Relaxed structures from a DFT study of SiH3(NiPr2) adsorbed on fluorinated monoclinic HfO2(001), with 7.6 bridging F per nm²

They can include metastable forms and reference structures, such as a clean host or a free molecule. Learned potentials proposed many of the starting structures, and made any amorphous part.

A slab (C6F16H17Hf32NO56Si), relaxed in r2SCAN+rVV10 with the first 28 atoms held:
129
Lattice="10.179 0 0 0 10.3684 0 0 0 31" pbc="T T F"
F 4.031 1.17 5
F 9.121 1.17 5
F 4.032 6.354 5
F 9.121 6.354 5
O 4.256 3.743 5.235
O 9.346 3.743 5.235
O 4.256 8.927 5.235
O 9.346 8.927 5.235
F 1.398 0.967 5.609
F 6.487 0.967 5.609
F 1.398 6.151 5.609
F 6.488 6.151 5.609
Hf 3.034 4.912 6.149
Hf 8.123 4.912 6.149
Hf 3.034 10.096 6.149
Hf 8.123 10.096 6.149
Hf 0.001 2.387 6.374
Hf 5.09 2.387 6.374
Hf 0.001 7.572 6.374
Hf 5.09 7.572 6.374
O 1.676 3.53 6.748
O 6.765 3.53 6.748
O 1.676 8.714 6.748
O 6.765 8.714 6.748
O 3.606 1.24 7.465
O 8.695 1.24 7.466
O 3.606 6.424 7.466
O 8.695 6.424 7.465
O 4.036 3.889 7.773
O 9.128 3.889 7.771
O 4.037 9.073 7.769
O 9.126 9.073 7.77
O 0.852 1.599 8.262
O 5.943 1.596 8.261
O 0.853 6.782 8.265
O 5.942 6.781 8.264
Hf 2.457 2.777 8.668
Hf 7.549 2.774 8.665
Hf 2.461 7.958 8.665
Hf 7.549 7.957 8.664
Hf 4.706 0.227 9.111
Hf 9.794 0.228 9.111
Hf 4.708 5.41 9.114
Hf 9.802 5.409 9.116
O 6.362 4.22 9.448
O 1.268 9.403 9.448
O 1.274 4.22 9.458
O 6.355 9.398 9.452
O 3.138 1.326 10.055
O 8.228 1.326 10.055
O 3.139 6.508 10.057
O 8.23 6.509 10.058
O 8.709 3.846 10.347
O 3.614 9.028 10.343
O 8.7 9.031 10.344
O 3.619 3.849 10.355
O 0.398 0.957 10.947
O 5.482 0.952 10.948
O 0.395 6.134 10.96
O 5.484 6.133 10.957
Hf 7.141 4.941 11.288
Hf 2.062 4.952 11.305
Hf 2.052 10.132 11.28
Hf 7.134 10.127 11.286
Hf 4.296 2.404 11.738
Hf 9.39 2.403 11.734
Hf 4.288 7.579 11.739
Hf 9.371 7.58 11.732
O 5.929 3.543 12.111
O 0.836 3.558 12.127
O 0.807 8.757 12.116
O 5.903 8.752 12.134
O 2.71 1.291 12.64
O 7.81 1.281 12.636
O 2.708 6.481 12.644
O 7.785 6.467 12.646
O 8.257 3.937 12.93
O 3.152 9.128 12.918
O 8.242 9.115 12.928
O 3.175 3.946 12.956
O 5.082 1.632 13.645
O 10.163 1.651 13.66
O 5.052 6.85 13.67
O 10.13 6.854 13.655
Hf 1.672 2.778 14.014
Hf 6.766 2.762 14.006
Hf 1.644 7.972 13.99
Hf 6.744 7.962 14.021
Hf 3.716 0.268 14.253
Hf 8.806 0.264 14.255
Hf 3.719 5.468 14.334
Hf 8.792 5.457 14.272
F 0.265 4.21 14.747
F 5.369 4.151 14.717
F 0.269 9.402 14.783
F 5.36 9.403 14.781
O 2.508 1.44 15.188
O 7.589 1.425 15.186
O 2.402 6.619 15.167
O 7.556 6.615 15.195
F 2.686 4 15.422
F 7.814 3.993 15.399
F 2.715 9.181 15.384
F 7.817 9.177 15.399
H 4.541 5.74 16.295
H 0.804 5.614 16.695
H 4.322 7.963 17.103
H 9.824 6.894 17.159
H 1.876 7.789 17.358
C 0.434 6.224 17.519
Si 4.245 6.56 17.554
H 2.58 3.58 17.818
C 1.582 7.05 18.108
H 10.155 5.57 18.264
N 2.791 6.245 18.369
H 5.413 6.164 18.375
H 4.194 3.848 18.488
C 3.127 3.812 18.732
H 0.267 8.438 19.114
C 2.66 5.133 19.332
H 2.986 2.996 19.444
C 1.127 7.809 19.353
H 1.592 5.038 19.547
H 1.927 8.444 19.735
H 0.822 7.124 20.148
H 4.456 5.496 20.495
C 3.377 5.431 20.648
H 3.037 6.375 21.073
H 3.19 4.636 21.375

A slab (C6F16H17Hf32NO56Si), relaxed in r2SCAN+rVV10 with the first 28 atoms held:
129
Lattice="10.179 0 0 0 10.3684 0 0 0 31" pbc="T T F"
F 4.031 1.17 5
F 9.121 1.17 5
F 4.032 6.354 5
F 9.121 6.354 5
O 4.256 3.743 5.235
O 9.346 3.743 5.235
O 4.256 8.927 5.235
O 9.346 8.927 5.235
F 1.398 0.967 5.609
F 6.487 0.967 5.609
F 1.398 6.151 5.609
F 6.488 6.151 5.609
Hf 3.034 4.912 6.149
Hf 8.123 4.912 6.149
Hf 3.034 10.096 6.149
Hf 8.123 10.096 6.149
Hf 0.001 2.387 6.374
Hf 5.09 2.387 6.374
Hf 0.001 7.572 6.374
Hf 5.09 7.572 6.374
O 1.676 3.53 6.748
O 6.765 3.53 6.748
O 1.676 8.714 6.748
O 6.765 8.714 6.748
O 3.606 1.24 7.465
O 8.695 1.24 7.466
O 3.606 6.424 7.466
O 8.695 6.424 7.465
O 4.036 3.889 7.773
O 9.128 3.889 7.771
O 4.037 9.072 7.769
O 9.126 9.073 7.769
O 0.853 1.598 8.262
O 5.944 1.596 8.261
O 0.853 6.782 8.264
O 5.942 6.781 8.264
Hf 2.457 2.777 8.668
Hf 7.55 2.774 8.664
Hf 2.461 7.958 8.665
Hf 7.55 7.957 8.664
Hf 4.707 0.227 9.111
Hf 9.796 0.227 9.112
Hf 4.708 5.41 9.114
Hf 9.803 5.409 9.116
O 6.363 4.22 9.447
O 1.269 9.402 9.449
O 1.275 4.219 9.459
O 6.356 9.398 9.451
O 3.139 1.327 10.055
O 8.229 1.326 10.054
O 3.14 6.509 10.057
O 8.232 6.509 10.058
O 8.711 3.846 10.346
O 3.615 9.029 10.343
O 8.702 9.031 10.344
O 3.62 3.849 10.355
O 0.4 0.957 10.948
O 5.484 0.952 10.946
O 0.397 6.135 10.96
O 5.486 6.134 10.956
Hf 7.142 4.941 11.287
Hf 2.063 4.953 11.306
Hf 2.053 10.132 11.282
Hf 7.136 10.127 11.286
Hf 4.297 2.403 11.738
Hf 9.393 2.404 11.734
Hf 4.291 7.58 11.739
Hf 9.374 7.581 11.732
O 5.93 3.543 12.109
O 0.836 3.56 12.129
O 0.809 8.757 12.118
O 5.905 8.753 12.133
O 2.711 1.29 12.641
O 7.813 1.28 12.635
O 2.71 6.482 12.647
O 7.788 6.467 12.646
O 8.258 3.936 12.929
O 3.154 9.127 12.92
O 8.244 9.115 12.928
O 3.176 3.946 12.955
O 5.085 1.629 13.643
O 10.165 1.654 13.662
O 5.057 6.85 13.664
O 10.134 6.853 13.656
Hf 1.674 2.781 14.016
Hf 6.768 2.761 14.004
Hf 1.647 7.971 13.994
Hf 6.748 7.963 14.02
Hf 3.718 0.269 14.254
Hf 8.809 0.264 14.255
Hf 3.722 5.471 14.332
Hf 8.793 5.456 14.269
F 5.368 4.144 14.713
F 0.268 4.215 14.752
F 0.272 9.404 14.782
F 5.361 9.401 14.78
O 2.512 1.444 15.189
O 7.592 1.426 15.186
O 2.41 6.621 15.174
O 7.562 6.617 15.194
F 2.691 4.003 15.423
F 7.812 3.994 15.397
F 2.716 9.183 15.388
F 7.818 9.179 15.398
H 4.623 5.776 16.241
H 0.965 5.504 16.788
H 4.38 7.979 17.094
H 9.946 6.695 17.364
Si 4.386 6.569 17.526
H 1.965 7.694 17.471
C 0.61 6.059 17.656
H 2.885 3.522 17.804
C 1.738 6.928 18.218
H 5.616 6.205 18.266
H 4.514 3.85 18.408
H 0.231 5.351 18.397
N 2.994 6.179 18.412
C 3.462 3.757 18.698
H 0.403 8.23 19.311
H 3.393 2.918 19.394
C 2.964 5.042 19.354
C 1.302 7.638 19.497
H 1.914 4.89 19.618
H 2.087 8.303 19.86
H 1.065 6.922 20.288
H 4.796 5.468 20.433
C 3.731 5.345 20.639
H 3.367 6.263 21.103
H 3.622 4.527 21.354

A slab (C6F16H17Hf32NO56Si), relaxed in r2SCAN+rVV10 with the first 28 atoms held:
129
Lattice="10.179 0 0 0 10.3684 0 0 0 31" pbc="T T F"
F 4.031 1.17 5
F 9.121 1.17 5
F 4.032 6.354 5
F 9.121 6.354 5
O 4.256 3.743 5.235
O 9.346 3.743 5.235
O 4.256 8.927 5.235
O 9.346 8.927 5.235
F 1.398 0.967 5.609
F 6.487 0.967 5.609
F 1.398 6.151 5.609
F 6.488 6.151 5.609
Hf 3.034 4.912 6.149
Hf 8.123 4.912 6.149
Hf 3.034 10.096 6.149
Hf 8.123 10.096 6.149
Hf 0.001 2.387 6.374
Hf 5.09 2.387 6.374
Hf 0.001 7.572 6.374
Hf 5.09 7.572 6.374
O 1.676 3.53 6.748
O 6.765 3.53 6.748
O 1.676 8.714 6.748
O 6.765 8.714 6.748
O 3.606 1.24 7.465
O 8.695 1.24 7.466
O 3.606 6.424 7.466
O 8.695 6.424 7.465
O 4.037 3.888 7.771
O 9.127 3.889 7.77
O 4.036 9.073 7.773
O 9.128 9.073 7.77
O 0.854 1.597 8.264
O 5.942 1.596 8.263
O 0.852 6.783 8.263
O 5.944 6.779 8.262
Hf 2.46 2.775 8.667
Hf 7.55 2.772 8.663
Hf 2.457 7.961 8.669
Hf 7.55 7.958 8.663
Hf 4.707 0.227 9.114
Hf 9.803 0.225 9.116
Hf 4.706 5.411 9.112
Hf 9.797 5.41 9.112
O 6.36 9.403 9.447
O 1.27 4.217 9.452
O 6.355 4.212 9.452
O 1.275 9.404 9.459
O 3.139 1.324 10.059
O 8.232 1.325 10.056
O 3.139 6.51 10.055
O 8.23 6.51 10.054
O 3.615 3.844 10.35
O 8.703 3.848 10.344
O 8.708 9.031 10.342
O 3.619 9.033 10.355
O 0.4 6.139 10.948
O 5.484 6.135 10.948
O 5.484 0.95 10.956
O 0.399 0.952 10.958
Hf 2.054 4.947 11.29
Hf 7.134 4.939 11.285
Hf 2.065 10.139 11.306
Hf 7.14 10.125 11.284
Hf 4.291 2.395 11.743
Hf 9.379 2.399 11.731
Hf 4.294 7.584 11.738
Hf 9.388 7.585 11.728
O 0.816 3.57 12.124
O 5.909 3.563 12.136
O 0.831 8.748 12.124
O 5.928 8.726 12.112
O 7.79 1.28 12.639
O 2.713 6.478 12.64
O 7.806 6.46 12.634
O 2.713 1.303 12.653
O 3.158 3.949 12.932
O 8.247 3.927 12.928
O 8.256 9.114 12.923
O 3.173 9.138 12.953
O 5.073 6.815 13.65
O 10.152 6.846 13.647
O 5.055 1.662 13.671
O 10.135 1.669 13.651
Hf 1.655 2.773 14.009
Hf 6.749 2.774 14.021
Hf 6.767 7.935 13.997
Hf 1.664 7.964 14.005
Hf 3.719 0.282 14.342
Hf 8.802 0.267 14.254
Hf 3.709 5.447 14.277
Hf 8.818 5.443 14.251
F 5.38 9.328 14.727
F 0.287 4.225 14.778
F 5.369 4.211 14.782
F 0.283 9.41 14.766
O 2.369 1.385 15.18
O 7.581 1.429 15.186
O 2.423 6.578 15.169
O 7.61 6.613 15.186
F 2.754 3.956 15.402
F 7.82 3.996 15.398
F 2.739 9.132 15.419
F 7.825 9.173 15.391
H 4.608 0.751 16.254
H 4.421 7.075 16.334
H 5.821 6.107 16.899
H 6.326 8.424 17.146
C 5.009 6.77 17.205
H 2.325 0.083 17.506
Si 5.065 0.292 17.648
H 6.536 0.344 17.567
H 2.86 7.999 17.697
H 4.343 6.22 17.873
C 5.604 8.014 17.86
N 4.601 9.086 18.093
H 4.514 1.372 18.493
C 3.226 8.698 18.458
C 2.292 9.902 18.45
H 1.266 9.556 18.584
H 7.215 6.977 18.847
C 6.408 7.663 19.111
H 2.52 0.219 19.269
H 6.851 8.564 19.54
H 3.689 7.064 19.838
C 3.154 8.012 19.821
H 5.794 7.189 19.876
H 2.112 7.805 20.074
H 3.576 8.658 20.595

A slab (C6F16H17Hf32NO56Si), relaxed in r2SCAN+rVV10 with the first 28 atoms held:
129
Lattice="10.179 0 0 0 10.3684 0 0 0 31" pbc="T T F"
F 4.031 1.17 5
F 9.121 1.17 5
F 4.032 6.354 5
F 9.121 6.354 5
O 4.256 3.743 5.235
O 9.346 3.743 5.235
O 4.256 8.927 5.235
O 9.346 8.927 5.235
F 1.398 0.967 5.609
F 6.487 0.967 5.609
F 1.398 6.151 5.609
F 6.488 6.151 5.609
Hf 3.034 4.912 6.149
Hf 8.123 4.912 6.149
Hf 3.034 10.096 6.149
Hf 8.123 10.096 6.149
Hf 0.001 2.387 6.374
Hf 5.09 2.387 6.374
Hf 0.001 7.572 6.374
Hf 5.09 7.572 6.374
O 1.676 3.53 6.748
O 6.765 3.53 6.748
O 1.676 8.714 6.748
O 6.765 8.714 6.748
O 3.606 1.24 7.465
O 8.695 1.24 7.466
O 3.606 6.424 7.466
O 8.695 6.424 7.465
O 4.036 3.889 7.773
O 9.128 3.889 7.771
O 4.037 9.073 7.77
O 9.126 9.074 7.77
O 0.852 1.598 8.263
O 5.943 1.597 8.262
O 0.854 6.781 8.264
O 5.941 6.782 8.264
Hf 2.457 2.777 8.668
Hf 7.55 2.774 8.664
Hf 2.46 7.959 8.666
Hf 7.55 7.957 8.664
Hf 4.707 0.227 9.112
Hf 9.795 0.227 9.112
Hf 4.707 5.411 9.114
Hf 9.803 5.408 9.116
O 6.363 4.222 9.444
O 1.273 4.218 9.461
O 1.268 9.401 9.451
O 6.356 9.398 9.451
O 3.139 1.327 10.056
O 8.229 1.325 10.055
O 3.139 6.509 10.059
O 8.232 6.509 10.055
O 8.71 3.845 10.345
O 3.614 9.029 10.345
O 8.702 9.032 10.343
O 3.619 3.849 10.355
O 5.482 0.949 10.95
O 0.399 0.957 10.949
O 0.396 6.135 10.959
O 5.484 6.132 10.956
Hf 7.14 4.94 11.283
Hf 2.062 4.952 11.307
Hf 2.052 10.131 11.286
Hf 7.136 10.127 11.286
Hf 4.293 2.402 11.738
Hf 9.393 2.403 11.734
Hf 4.289 7.58 11.74
Hf 9.376 7.583 11.731
O 5.932 3.535 12.102
O 0.833 3.563 12.134
O 0.81 8.757 12.122
O 5.906 8.751 12.133
O 2.709 1.289 12.644
O 7.813 1.279 12.636
O 7.789 6.466 12.639
O 2.707 6.483 12.65
O 8.256 3.933 12.924
O 3.154 9.126 12.922
O 8.244 9.115 12.928
O 3.174 3.945 12.954
O 5.081 1.63 13.648
O 10.161 1.659 13.666
O 5.053 6.853 13.661
O 10.133 6.855 13.653
Hf 1.675 2.779 14.022
Hf 6.766 2.756 14
Hf 1.649 7.968 14.005
Hf 6.748 7.958 14.018
Hf 3.717 0.263 14.259
Hf 8.809 0.263 14.257
Hf 3.716 5.473 14.33
Hf 8.8 5.451 14.254
F 5.382 4.162 14.694
F 0.281 4.229 14.764
F 0.28 9.411 14.78
F 5.367 9.398 14.784
O 2.502 1.43 15.19
O 7.587 1.422 15.187
O 2.39 6.604 15.183
O 7.569 6.607 15.185
F 2.722 3.983 15.427
F 7.826 3.987 15.394
F 2.739 9.166 15.393
F 7.823 9.172 15.398
H 4.673 5.884 16.179
H 4.375 3.261 17.297
H 6.148 3.347 17.318
H 7.652 5.512 17.429
Si 4.185 6.151 17.606
H 2.857 5.525 17.702
H 4.181 7.626 17.685
C 5.264 3.14 17.924
H 5.3 2.096 18.244
C 7.753 5.618 18.508
N 5.266 5.496 18.74
H 8.615 6.255 18.715
H 6.377 7.234 18.652
H 7.958 4.635 18.939
C 5.211 4.073 19.134
C 6.489 6.239 19.099
H 3.069 3.928 19.454
H 6.104 3.886 19.736
C 3.997 3.784 20.011
H 4.016 2.749 20.361
C 6.598 6.423 20.61
H 3.982 4.445 20.878
H 7.476 7.022 20.857
H 5.712 6.924 21.003
H 6.702 5.462 21.119

A slab (C6F16H17Hf32NO56Si), relaxed in r2SCAN+rVV10 with the first 28 atoms held:
129
Lattice="10.179 0 0 0 10.3684 0 0 0 31" pbc="T T F"
F 4.031 1.17 5
F 9.121 1.17 5
F 4.032 6.354 5
F 9.121 6.354 5
O 4.256 3.743 5.235
O 9.346 3.743 5.235
O 4.256 8.927 5.235
O 9.346 8.927 5.235
F 1.398 0.967 5.609
F 6.487 0.967 5.609
F 1.398 6.151 5.609
F 6.488 6.151 5.609
Hf 3.034 4.912 6.149
Hf 8.123 4.912 6.149
Hf 3.034 10.096 6.149
Hf 8.123 10.096 6.149
Hf 0.001 2.387 6.374
Hf 5.09 2.387 6.374
Hf 0.001 7.572 6.374
Hf 5.09 7.572 6.374
O 1.676 3.53 6.748
O 6.765 3.53 6.748
O 1.676 8.714 6.748
O 6.765 8.714 6.748
O 3.606 1.24 7.465
O 8.695 1.24 7.466
O 3.606 6.424 7.466
O 8.695 6.424 7.465
O 4.041 3.892 7.77
O 9.125 3.888 7.771
O 4.037 9.073 7.767
O 9.128 9.073 7.766
O 0.851 1.602 8.268
O 5.939 1.601 8.266
O 0.851 6.785 8.264
O 5.941 6.784 8.271
Hf 2.463 2.775 8.663
Hf 7.545 2.779 8.669
Hf 2.461 7.956 8.664
Hf 7.552 7.959 8.662
Hf 4.705 0.223 9.109
Hf 9.794 0.227 9.112
Hf 4.715 5.408 9.125
Hf 9.798 5.407 9.109
O 1.281 4.23 9.435
O 1.27 9.403 9.444
O 6.357 9.4 9.446
O 6.365 4.224 9.463
O 3.139 1.321 10.051
O 8.226 1.33 10.054
O 3.137 6.51 10.073
O 8.227 6.508 10.06
O 3.623 3.841 10.34
O 3.616 9.024 10.338
O 8.702 9.027 10.329
O 8.711 3.858 10.351
O 5.486 0.944 10.95
O 0.395 6.122 10.947
O 0.382 0.933 10.961
O 5.471 6.124 10.985
Hf 2.055 4.946 11.28
Hf 7.157 4.957 11.319
Hf 2.047 10.125 11.279
Hf 7.141 10.122 11.277
Hf 4.312 2.397 11.725
Hf 9.388 2.418 11.732
Hf 4.275 7.588 11.749
Hf 9.367 7.564 11.723
O 0.88 3.512 12.075
O 5.934 3.553 12.126
O 0.83 8.716 12.11
O 5.898 8.741 12.121
O 2.731 1.282 12.628
O 7.789 1.297 12.63
O 2.695 6.456 12.699
O 7.784 6.491 12.658
O 3.195 3.937 12.91
O 3.149 9.13 12.908
O 8.245 9.13 12.899
O 8.279 3.956 12.956
O 10.13 1.7 13.642
O 10.134 6.838 13.605
O 5.062 1.675 13.668
O 5.015 6.869 13.705
Hf 1.693 2.709 13.984
Hf 6.783 2.771 14.011
Hf 6.762 7.946 14.009
Hf 1.592 7.976 14.006
Hf 3.743 0.235 14.249
Hf 8.793 0.282 14.225
Hf 3.743 5.388 14.244
Hf 8.829 5.467 14.392
F 0.415 9.639 14.564
F 0.375 4.164 14.664
F 5.418 4.257 14.736
F 5.448 9.444 14.767
O 2.466 1.334 15.171
O 7.558 1.403 15.182
O 7.468 6.577 15.194
O 2.389 6.435 15.275
F 2.854 3.881 15.368
F 7.851 3.945 15.431
F 2.87 9.038 15.362
F 7.952 9.123 15.367
H 0.703 7.777 15.75
H 9.901 5.975 16.097
Si 1.18 6.49 16.56
H 0.963 9.218 16.952
H 1.519 5.154 17.105
N 1.325 7.457 17.963
C 1.088 8.911 17.991
H 3.193 9.407 17.985
H 9.125 8.763 18.271
H 2.127 0.391 18.389
C 2.289 9.688 18.526
H 3.084 5.375 18.701
C 9.977 9.27 18.727
H 9.802 10.348 18.682
H 0.512 4.971 19.077
H 3.749 6.971 19.084
C 1.596 6.846 19.287
C 2.994 6.236 19.366
H 2.455 9.513 19.592
C 0.514 5.856 19.714
H 9.707 6.319 19.658
H 10.021 8.99 19.782
H 1.568 7.669 20.005
H 3.206 5.896 20.383
H 0.683 5.529 20.742

A slab (C6F16H17Hf32NO56Si), relaxed in r2SCAN+rVV10 with the first 28 atoms held:
129
Lattice="10.179 0 0 0 10.3684 0 0 0 31" pbc="T T F"
F 4.031 1.17 5
F 9.121 1.17 5
F 4.032 6.354 5
F 9.121 6.354 5
O 4.256 3.743 5.235
O 9.346 3.743 5.235
O 4.256 8.927 5.235
O 9.346 8.927 5.235
F 1.398 0.967 5.609
F 6.487 0.967 5.609
F 1.398 6.151 5.609
F 6.488 6.151 5.609
Hf 3.034 4.912 6.149
Hf 8.123 4.912 6.149
Hf 3.034 10.096 6.149
Hf 8.123 10.096 6.149
Hf 0.001 2.387 6.374
Hf 5.09 2.387 6.374
Hf 0.001 7.572 6.374
Hf 5.09 7.572 6.374
O 1.676 3.53 6.748
O 6.765 3.53 6.748
O 1.676 8.714 6.748
O 6.765 8.714 6.748
O 3.606 1.24 7.465
O 8.695 1.24 7.466
O 3.606 6.424 7.466
O 8.695 6.424 7.465
O 4.042 3.887 7.767
O 9.126 3.894 7.778
O 4.04 9.073 7.761
O 9.126 9.072 7.766
O 0.848 1.605 8.271
O 5.94 1.603 8.264
O 0.843 6.791 8.279
O 5.946 6.783 8.262
Hf 2.459 2.78 8.664
Hf 7.546 2.781 8.67
Hf 2.463 7.956 8.656
Hf 7.554 7.955 8.666
Hf 4.703 0.226 9.105
Hf 9.791 0.223 9.108
Hf 4.727 5.4 9.112
Hf 9.797 5.411 9.129
O 1.282 4.243 9.436
O 1.267 9.403 9.437
O 6.357 9.398 9.441
O 6.384 4.232 9.456
O 3.134 1.325 10.049
O 8.226 1.327 10.051
O 3.146 6.506 10.053
O 8.22 6.511 10.094
O 3.627 3.85 10.336
O 3.607 9.028 10.316
O 8.704 9.015 10.338
O 8.715 3.854 10.365
O 5.48 0.94 10.942
O 0.376 0.924 10.958
O 0.372 6.108 11
O 5.495 6.123 10.951
Hf 2.061 4.946 11.291
Hf 7.169 4.962 11.334
Hf 2.039 10.116 11.267
Hf 7.142 10.127 11.269
Hf 4.314 2.409 11.716
Hf 9.395 2.409 11.729
Hf 4.274 7.564 11.697
Hf 9.347 7.57 11.774
O 0.891 3.488 12.059
O 5.982 3.512 12.077
O 0.812 8.715 12.114
O 5.894 8.743 12.109
O 2.714 1.282 12.617
O 7.814 1.29 12.625
O 2.689 6.479 12.637
O 7.779 6.479 12.759
O 3.195 3.949 12.926
O 3.154 9.12 12.887
O 8.228 9.142 12.888
O 8.303 3.968 12.984
O 5.047 1.688 13.622
O 5.031 6.826 13.567
O 10.162 1.655 13.651
O 10.081 6.896 13.752
Hf 1.708 2.727 13.964
Hf 6.796 2.709 13.974
Hf 1.675 7.935 13.982
Hf 6.654 7.991 13.989
Hf 8.838 0.229 14.228
Hf 3.719 0.263 14.213
Hf 3.741 5.437 14.312
Hf 8.822 5.442 14.454
F 5.428 4.137 14.642
F 0.345 4.206 14.571
F 5.512 9.653 14.592
F 0.394 9.483 14.73
O 7.577 1.325 15.168
O 2.487 1.384 15.175
O 2.385 6.53 15.157
O 7.251 6.376 15.314
F 8.017 8.99 15.334
F 2.757 3.934 15.399
F 7.862 3.855 15.424
F 2.853 9.09 15.353
H 4.841 5.801 16.129
H 0.1 7.753 16.23
H 0.691 5.52 16.257
Si 5.926 6.899 16.316
H 9.716 2.929 16.641
N 9.957 5.754 16.659
H 1.192 3.444 17.07
C 0.024 7.166 17.148
C 0.157 3.394 17.41
H 2.151 6.764 17.435
H 8.114 7.697 17.469
H 7.705 4.235 17.559
H 6.26 6.513 17.717
C 9.795 4.766 17.795
C 1.338 7.3 17.921
C 9.078 7.781 17.958
H 1.617 8.355 17.957
H 9.29 8.845 18.078
H 0.128 2.748 18.289
C 8.372 4.642 18.316
H 0.245 5.139 18.61
H 7.964 5.587 18.661
H 1.234 6.955 18.951
H 9.017 7.345 18.956
H 8.378 3.954 19.164
